Relaxed structures: amorphous Ge20Ag18S62

A learned potential made each cell by melting and quenching, and DFT then relaxed it at 0 K.

A cell of the glass, with its volume free (18 Ag, 20 Ge and 62 S atoms), relaxed in r2SCAN+rVV10:
100
Lattice="13.2193 0 0 0 13.2193 0 0 0 13.2193" pbc="T T T"
S 3.439 6.069 0.046
S 3.913 10.014 0.071
Ag 4.497 0.068 0.199
S 0.72 12.933 0.237
S 2.402 2.697 0.599
Ag 5.143 3.082 0.567
S 8.46 2.192 0.918
S 12.283 10.39 0.924
Ge 0.555 3.965 1.162
S 6.581 7.187 1.225
Ag 12.975 7.928 1.181
S 7.878 4.142 1.315
S 6.77 1.06 1.363
S 11.895 2.893 1.374
S 2.501 9.766 1.506
Ag 10.331 4.814 1.621
S 8.294 10.539 1.773
Ge 1.854 11.92 1.961
Ge 8.039 8.394 2.25
S 10.151 7.25 2.297
S 3.525 0.051 2.499
S 10.778 13.091 2.707
S 4.709 4.386 2.877
Ge 11.866 11.155 2.921
S 1.472 4.886 3.054
Ag 7.914 12.65 3.302
Ag 5.939 2.182 3.469
S 2.922 3.606 3.623
Ag 8.221 4.238 3.738
S 0.267 7.703 3.669
S 0.655 11.712 3.867
Ge 11.384 7.959 4.099
S 3.89 8.241 4.203
S 5.83 11.346 4.311
S 11.532 4.046 4.447
S 10.687 10.045 4.435
S 7.649 8.117 4.468
Ge 10.71 0.779 4.782
S 8.611 1.499 4.768
Ge 3.729 12.436 4.798
Ge 5.807 9.245 4.936
Ag 1.539 9.49 4.983
S 12.339 2.313 5.142
Ag 5.673 4.481 5.193
S 3.953 6.583 5.429
S 4.997 1.088 5.507
S 8.499 4.756 6.15
S 10.982 7.263 6.196
Ag 7.327 0.064 6.339
Ge 10.685 5.073 6.273
S 11.018 12.46 6.439
S 2.201 3.202 6.83
Ag 7.172 6.605 7.025
S 3.174 10.522 7.086
S 2.915 6.919 7.157
S 6.104 8.851 7.177
Ge 4.099 2.298 7.269
S 0.919 12.955 7.343
Ag 7.975 2.598 7.447
S 5.705 3.811 7.578
S 12.199 0.2 7.803
S 0.188 9.182 7.862
Ge 4.042 8.673 8.033
S 11.831 4.557 8.132
S 9.664 9.584 8.116
Ge 1.371 11.009 8.371
S 7.052 12.246 8.475
Ag 1.076 2.554 8.808
S 9.587 1.496 8.946
S 3.825 0.922 9.022
Ge 11.652 9.395 9.238
Ge 11.042 3.1 9.638
Ag 7.429 4.343 9.705
Ge 5.801 0.179 9.801
S 7.382 6.836 9.754
Ge 9.068 8.253 9.863
S 2.137 5.532 9.985
Ge 9.523 11.676 10.052
S 4.422 8.566 10.224
S 11.127 7.465 10.274
S 2.093 11.585 10.392
S 11.866 11.104 10.548
S 12.801 2.315 10.646
S 3.26 3.995 10.741
S 6.573 2.122 10.904
Ge 8.761 1.76 11.149
S 9.66 3.849 11.302
Ge 2.84 9.711 11.305
S 8.428 9.774 11.366
S 5.342 12.062 11.485
S 0.953 8.566 11.605
S 4.635 5.045 11.886
Ge 1.65 6.48 11.959
Ag 7.031 7.286 12.136
S 9.535 13.188 12.193
S 2.011 1.088 12.608
Ag 11.697 1.208 12.711
S 13.069 5.728 13.045
Ag 10.118 10.062 13.14
Ag 7.139 11.629 13.105

A cell of the glass, with its volume free (18 Ag, 20 Ge and 62 S atoms), relaxed in r2SCAN+rVV10:
100
Lattice="13.1362 0 0 0 13.1362 0 0 0 13.1362" pbc="T T T"
S 4.963 5.258 0.11
S 4.128 1.864 0.195
Ge 7.724 10.303 0.16
S 11.358 12.157 0.162
S 5.951 9.068 0.328
S 7.321 12.42 0.547
Ag 12.417 3.86 0.815
Ge 8.753 3.557 0.938
Ag 6.858 6.808 0.878
S 0.122 8.439 1.063
S 2.077 12.048 1.117
Ag 4.144 10.498 1.234
S 9.102 5.733 1.259
S 10.637 2.345 1.39
Ge 5.165 3.516 1.387
S 9.325 9.315 1.586
Ge 3.041 0.794 1.814
Ge 10.98 10.888 1.829
S 7.071 2.696 2.209
S 1.29 2.013 2.498
S 12.745 9.646 2.627
S 12.135 5.885 2.763
Ag 3.828 6.506 3.07
S 1.061 6.071 3.35
S 4.513 0.2 3.363
S 3.608 9.092 3.429
S 9.123 0.109 3.493
S 4.288 4.028 3.452
S 6.484 6.968 3.618
Ge 10.352 2.007 3.68
Ag 8.901 7.878 3.743
S 10.57 11.846 3.867
Ge 2.334 3.091 4.134
S 1.203 11.878 4.212
S 11.08 6.584 4.317
S 9.029 3.675 4.368
S 6.822 10.615 4.407
Ge 5.606 8.727 4.533
S 12.057 1.964 4.996
S 1.249 4.871 4.974
Ge 2.994 12.943 4.991
Ge 2.245 10.082 5.095
Ag 7.579 2.216 5.594
Ag 10.681 4.678 5.844
Ag 11.813 9.003 5.846
S 2.521 1.761 5.939
S 1.071 8.493 5.958
S 9.413 8.72 6.194
Ge 8.113 10.465 6.277
S 3.697 11.313 6.327
S 7.494 5.649 6.432
S 4.777 8.218 6.58
S 5.921 0.995 6.804
S 9.009 12.492 6.801
Ag 11.35 0.511 6.862
S 4.167 4.398 6.872
Ge 5.486 6.222 7.224
S 12.147 5.873 7.42
S 13.017 11.593 7.509
S 9.837 3.381 7.932
S 6.723 10.504 8.031
Ge 5.201 2.754 8.067
Ge 7.241 12.657 8.209
S 0.315 2.769 8.281
Ge 8.228 5.002 8.434
Ag 0.661 8.296 8.515
S 1.32 12.537 8.648
S 12.109 10.168 8.69
Ge 11.79 4.176 8.788
Ag 10.857 7.438 8.89
S 6.805 3.568 9.39
Ag 2.379 4.135 9.351
S 4.993 6.396 9.445
S 11.081 0.376 9.552
Ge 0.031 0.971 9.629
S 3.795 2.119 9.633
S 8.566 6.759 9.665
S 1.565 6.38 9.786
S 4.176 11.1 9.765
S 7.054 0.359 10.155
S 3.754 9.166 10.224
S 5.584 8.097 10.317
Ag 9.851 1.966 10.883
S 11.632 4.317 10.974
Ag 11.323 10.889 11.037
Ag 4.721 4.042 11.098
S 11.846 7.88 11.228
Ge 13.126 6.077 11.28
S 8.68 10.361 11.279
S 0.963 10.317 11.438
S 4.18 12.184 11.495
S 0.832 1.122 11.747
Ag 8.706 5.738 11.835
Ge 8.761 12.711 11.839
S 8.115 3.178 12.03
Ge 1.981 12.281 12.005
Ag 2.145 3.349 12.244
S 1.654 9.113 12.975
S 0.993 5.353 13.133
Ag 10.327 7.669 13.098

A cell of the glass, with its volume free (18 Ag, 20 Ge and 62 S atoms), relaxed in r2SCAN+rVV10:
100
Lattice="13.2379 0 0 0 13.2379 0 0 0 13.2379" pbc="T T T"
Ge 9.438 9.219 0.033
S 4.9 1.253 0.227
Ge 2.756 1.991 0.224
S 7.38 4.089 0.166
S 11.086 4.318 0.375
S 12.379 0.797 0.508
S 2.304 4.179 0.497
Ag 10.088 12.617 0.663
S 0.255 7.131 0.972
S 7.39 8.964 1.018
S 7.398 12.481 1.213
S 3.64 8.088 1.562
S 11.065 9.356 1.643
S 11.712 7.411 1.922
Ag 2.811 10.925 1.992
S 2.346 0.841 2.086
S 1.155 4.104 2.194
Ge 0.172 0.308 2.379
S 9.257 2.151 2.426
Ge 10.136 4.188 2.421
Ge 7.307 10.716 2.488
S 8.713 5.932 2.736
Ge 1.755 7.347 2.679
Ag 5.873 0.39 2.817
S 0.511 11.403 2.914
S 10.392 12.058 3.171
S 5.162 10.877 3.255
S 4.649 2.464 3.428
S 6.36 3.615 3.389
S 2.164 5.246 3.543
Ge 10.468 0.879 3.845
Ag 5.672 5.833 3.815
S 12.599 1.501 4.14
S 11.452 4.653 4.171
Ag 11.77 10.053 4.233
S 0.93 8.538 4.307
S 8.419 10.584 4.452
Ge 9.824 6.171 4.702
S 4.29 7.482 4.743
Ag 2.129 11.016 4.749
Ge 5.156 9.504 5.059
S 3.901 2.312 5.341
S 7.326 9.043 5.399
S 8.928 1.268 5.451
S 10.779 7.998 5.512
Ag 13.081 6.691 5.598
Ag 7.2 3.457 5.657
S 4.627 0.496 6.018
S 8.633 5.397 6.385
Ag 6.418 6.484 6.487
S 3.758 10.387 6.51
Ag 2.456 8.02 6.626
S 1.028 12.279 6.832
S 10.561 11.54 7.211
Ge 9.186 0.112 7.32
Ag 1.858 1.233 7.383
S 11.866 1.597 7.712
Ge 5.85 0.944 7.894
S 12.443 5.433 7.94
Ag 10.288 6.739 7.864
Ge 12.426 12.679 7.939
S 6.812 2.859 8.03
S 7.286 12.397 8.011
S 2.685 3.267 8.33
Ag 5.079 4.646 8.329
S 4.796 7.122 8.313
Ge 0.778 7.167 8.302
Ag 2.998 12.065 8.59
S 12.299 8.834 8.725
S 10.119 1.505 8.808
S 8.421 8.04 9.119
Ag 9.963 10.119 9.393
S 4.613 0.382 9.735
S 12.767 4.153 9.663
Ge 6.126 8.122 9.76
S 2.405 9.861 9.759
Ge 3.37 2.269 10.133
Ge 0.198 10.158 10.057
S 12.654 12.25 10.129
S 5.575 10.172 10.213
S 9.267 4.686 10.321
S 1.511 6.467 10.364
Ag 7.675 11.436 10.64
Ge 8.547 6.715 10.94
S 13.029 5.564 11.041
S 7.594 1.255 11.107
S 4.697 3.849 11.072
S 1.778 1.484 11.497
S 6.458 6.873 11.622
S 9.752 10.945 11.896
Ge 2.494 9.717 12.047
S 9.36 1.491 12.139
S 0.179 9.633 12.242
Ge 6.143 2.624 12.252
Ge 9.337 3.729 12.36
S 10.094 7.296 12.381
S 3.225 7.701 12.822
Ag 5.909 10.679 12.816
S 3.458 11.447 12.885
Ag 12.865 11.809 13.06

A cell of the glass, with its volume free (18 Ag, 20 Ge and 62 S atoms), relaxed in r2SCAN+rVV10:
100
Lattice="13.2683 0 0 0 13.2683 0 0 0 13.2683" pbc="T T T"
S 12.299 10.349 0.091
S 11.532 0.838 0.173
S 0.19 5.779 0.215
S 8.99 11.989 0.305
S 9.957 5.643 0.77
S 6.591 4.837 0.916
Ge 11.209 12.018 0.921
S 4.61 7.949 1.11
Ag 8.973 3.367 1.246
Ge 6.63 7.052 1.178
S 1.691 8.802 1.311
S 1.577 0.109 1.518
Ge 3.749 0.257 1.514
S 6.24 11.089 1.728
S 4.171 11.312 1.74
Ag 4.428 4.156 1.925
S 2.174 3.342 1.977
S 11.859 3.707 2.307
Ge 0.631 4.806 2.345
Ag 1.236 11.044 2.25
S 7.981 8.034 2.704
Ag 7.258 13.141 2.708
S 5.141 1.528 2.835
S 1.729 7.55 2.874
S 8.809 1.71 3.117
S 11.333 12.002 3.129
Ge 3.985 7.455 3.202
S 11.419 7.704 3.533
Ge 6.693 9.67 3.512
Ge 10.696 0.839 3.675
Ag 1.475 1.584 3.717
S 5.309 5.718 3.817
S 12.307 2.42 3.884
Ag 3.267 11.054 4.453
S 0.775 5.151 4.58
S 4.831 9.094 4.596
S 0.874 10.253 4.705
S 9.21 5.453 4.777
Ag 10.455 9.528 4.856
S 8.021 10.771 4.922
Ge 4.627 1.406 5.054
Ge 12.332 6.529 5.073
S 2.868 0.129 5.293
S 7.939 4.025 5.423
S 10.684 0.207 5.907
S 3.638 3.266 5.9
Ge 4.843 5.147 5.926
S 6.562 0.857 6.042
S 12.721 0.373 6.212
S 10.778 5.269 6.179
Ge 0.084 11.427 6.312
S 3.482 6.704 6.775
S 0.268 7.386 6.769
Ge 7.034 11.979 6.783
S 6.802 4.839 6.967
S 11.38 10.498 7.064
S 4.902 11.24 7.294
Ag 9.318 1.434 7.389
Ag 3.245 0.17 7.86
Ge 12.205 8.602 8.006
S 1.463 11.474 8.128
S 10.222 7.487 8.341
S 6.595 8.164 8.382
Ge 4.606 7.17 8.645
S 7.77 2.352 8.928
S 1.16 4.462 8.914
Ag 8.446 12.147 8.86
Ge 5.457 9.99 9.094
S 0.034 12.322 9.349
Ag 11.282 5.498 9.484
S 0.468 1.057 9.555
S 3.966 1.801 9.645
S 4.906 5.116 9.56
S 3.636 8.827 9.777
S 13.242 8.901 9.896
Ag 6.379 0.533 9.97
Ge 2.936 3.952 9.981
Ag 0.732 6.573 10.025
S 9.676 8.693 9.992
S 10.35 12.864 10.225
S 11.212 3.218 10.41
Ge 9.013 3.171 10.541
S 8.223 5.267 10.524
S 6.565 11.315 10.487
Ag 11.688 10.816 10.971
S 3.079 11.691 11.147
Ge 3.107 0.553 11.392
S 0.982 1.327 11.519
S 10.677 7.827 11.546
Ag 5.732 5.085 11.899
Ge 9.741 0.344 12.181
Ge 9.069 6.449 12.237
S 2.912 4.147 12.265
S 8.244 2.014 12.357
S 7.236 7.807 12.397
Ag 7.804 10.194 12.406
Ag 1.085 11.419 12.528
Ag 11.587 4.322 12.557
S 2.06 5.992 12.642
S 4.598 1.221 12.949

A cell of the glass, with its volume free (18 Ag, 20 Ge and 62 S atoms), relaxed in r2SCAN+rVV10:
100
Lattice="13.2858 0 0 0 13.2858 0 0 0 13.2858" pbc="T T T"
Ge 6.331 6.592 -0.001
S 1.553 7.027 0.138
S 12.96 11.172 0.148
S 7.249 8.546 0.613
S 2.2 8.95 0.568
S 6.039 2.586 0.652
Ag 7.89 1.038 1.062
S 9.583 12.564 1.218
S 4.857 5.989 1.526
Ag 9.183 3.914 1.645
S 11.253 2.596 1.812
Ag 12.081 8.977 1.844
S 2.913 9.171 2.44
S 5.338 12.009 2.424
Ag 4.362 2.201 2.61
Ge 10.52 0.561 2.682
S 3.512 12.92 2.655
Ag 5.154 8.394 2.886
S 7.275 4.58 3.049
S 6.655 0.017 3.316
S 10.041 7.109 3.387
S 1.304 2.434 3.471
S 0.653 5.958 3.573
S 12.415 13.033 3.565
Ag 11.53 5.205 3.894
S 13.25 9.58 3.857
S 4.038 4.305 3.999
Ge 8.252 6.173 4.202
S 8.994 10.616 4.32
S 9.271 0.984 4.468
Ge 1.927 4.302 4.512
S 2.864 12.46 4.556
Ag 7.492 2.781 4.747
Ge 12.961 1.638 4.768
S 6.586 7.66 4.756
Ge 0.885 7.837 4.858
S 11.358 3.075 5.127
Ag 3.786 10.154 5.072
Ge 7.834 12.408 5.142
Ag 11.561 10.99 5.185
S 3.05 7.749 5.432
Ag 10.75 8.135 5.582
Ge 7.668 9.392 5.713
Ag 4.361 0.374 5.982
Ag 5.177 4.079 6.126
S 8.522 4.954 6.11
S 6.168 11.004 6.096
S 0.479 0.317 6.44
S 6.101 1.867 6.737
S 1.192 4.519 6.671
S 12.967 7.69 6.827
S 10.12 5.723 7.058
S 8.946 13.243 7.133
Ag 12.021 4.037 7.361
S 9.011 8.946 7.385
S 1.852 10.712 7.465
S 11.575 10.988 7.69
Ge 2.931 7.246 7.806
S 4.394 5.305 8.134
S 4.867 8.644 8.09
Ge 13.24 9.63 8.087
S 0.879 1.181 8.226
Ge 2.649 3.945 8.297
S 2.851 1.71 8.471
Ge 6.891 1.806 8.834
S 8.08 3.704 8.943
Ag 9.302 7.033 8.889
Ge 3.473 10.207 8.895
S 7.966 13.075 8.898
Ag 11.388 13.176 8.877
S 11.613 2.353 9.148
S 4.59 12.124 9.064
Ag 12.674 6.313 9.345
Ge 9.972 3.432 10.041
S 1.405 4.84 10.003
S 0.123 8.668 10.038
Ag 6.284 8.497 10.115
S 5.288 2.478 10.283
S 10.527 5.608 10.398
S 8.645 8.54 10.673
S 2.822 9.619 10.97
Ag 11.363 9.492 11.143
S 10.738 11.889 11.103
Ge 4.893 12.017 11.275
S 4.974 6.422 11.498
S 4.719 9.869 11.813
S 6.862 12.907 11.833
Ge 1.026 3.623 11.882
S 9.641 2.361 12.012
S 0.233 1.542 12.071
Ge 5.455 1.362 12.229
S 3.567 0.129 12.409
S 12.536 4.677 12.746
Ge 9.009 7.667 12.737
S 11.7 12.461 12.741
S 8.236 5.515 12.837
Ge 11.687 2.598 12.869
S 2.884 3.665 13.09
Ge 3.427 5.864 13.077
S 11.109 7.962 13.174

A cell of the glass, with its volume free (18 Ag, 20 Ge and 62 S atoms), relaxed in r2SCAN+rVV10:
100
Lattice="13.2211 0 0 0 13.2211 0 0 0 13.2211" pbc="T T T"
Ge 11.416 5.544 0.108
Ag 2.514 0.086 0.324
Ge 10.635 0.859 0.352
S 13.032 11.409 0.646
S 2.082 4.018 0.798
S 5.836 4.279 0.776
Ge 3.683 8.804 0.798
S 11.028 11.826 0.782
S 8.634 1.313 1.079
S 12.123 2.258 1.29
S 2.872 10.786 1.404
Ge 6.212 6.389 1.55
Ge 11.893 7.627 2.207
S 11.911 5.398 2.278
S 4.174 7.198 2.374
S 0.859 8.165 2.498
Ge 0.871 10.411 2.489
Ge 2.395 2.777 2.638
S 1.765 0.709 2.727
S 5.985 3.535 2.731
S 7.93 6.341 2.819
S 4.528 2.149 2.97
S 7.553 11.35 2.991
Ag 8.988 2.011 3.357
S 10.667 8.775 3.528
S 6.267 12.832 3.525
S 1.403 4.248 3.993
S 10.586 11.811 4.217
S 4.512 11.978 4.202
Ag 8.113 8.386 4.251
Ag 13.152 0.476 4.371
S 1.052 11.142 4.556
S 10.713 0.604 4.712
S 8.746 11.121 4.708
Ge 3.992 7.845 4.879
S 4.521 5.632 5.188
Ag 7.017 5.574 5.167
S 7.945 2.966 5.402
S 11.517 3.804 5.394
Ag 10.93 7.384 5.648
Ag 1.654 8.719 5.589
S 5.982 8.851 5.578
S 1.848 3.242 5.722
Ag 12.433 10.241 5.805
Ag 7.567 0.67 6.129
S 0.168 6.758 6.129
Ge 5.166 10.925 6.08
Ge 9.58 3.908 6.625
S 8.995 6.056 6.68
Ge 13.009 3.073 6.873
Ge 2.986 5.152 6.928
S 10.573 9.534 7.131
Ag 10.333 0.65 7.182
S 3.306 10.375 7.26
S 13.018 0.976 7.378
S 6.465 12.09 7.355
S 3.162 0.453 7.749
S 4.698 3.345 7.769
S 5.164 6.843 8.229
Ge 0.076 6.349 8.276
S 9.904 2.885 8.506
Ag 7.765 10.455 8.622
S 0.319 4.172 8.746
S 3.251 2.162 8.827
S 9.789 12.141 8.809
Ge 3.502 11.804 8.984
Ag 8.361 6.32 9.083
S 1.619 7.82 9.051
Ge 10.804 8.822 9.16
Ge 5.239 4.892 9.417
S 13.18 11.515 9.416
S 11.432 6.685 9.467
Ag 12.842 1.033 9.872
S 4.981 8.054 9.88
S 7.162 1.283 10.12
S 8.769 8.718 10.057
S 1.802 11.325 10.406
S 5.043 11.304 10.489
Ge 8.984 13.172 10.509
Ag 9.887 4.121 10.582
S 7.001 4.768 10.604
S 3.315 4.888 10.626
Ge 3.046 7.134 10.601
S 11.998 10.263 10.571
S 10.69 1.23 11.348
Ge 6.12 13.044 11.48
S 1.329 1.443 11.674
S 12.83 4.684 11.819
Ag 8.759 7.042 11.863
S 7.979 11.878 12.05
Ag 0.251 9.154 12.281
Ag 7.605 2.721 12.406
Ag 3.825 2.865 12.371
S 2.232 7.689 12.642
S 6.263 7.406 12.745
S 9.386 4.872 12.879
Ge 0.392 2.917 12.965
S 5.013 0.79 13.084
S 11.389 7.823 13.204
S 5.698 9.33 13.216
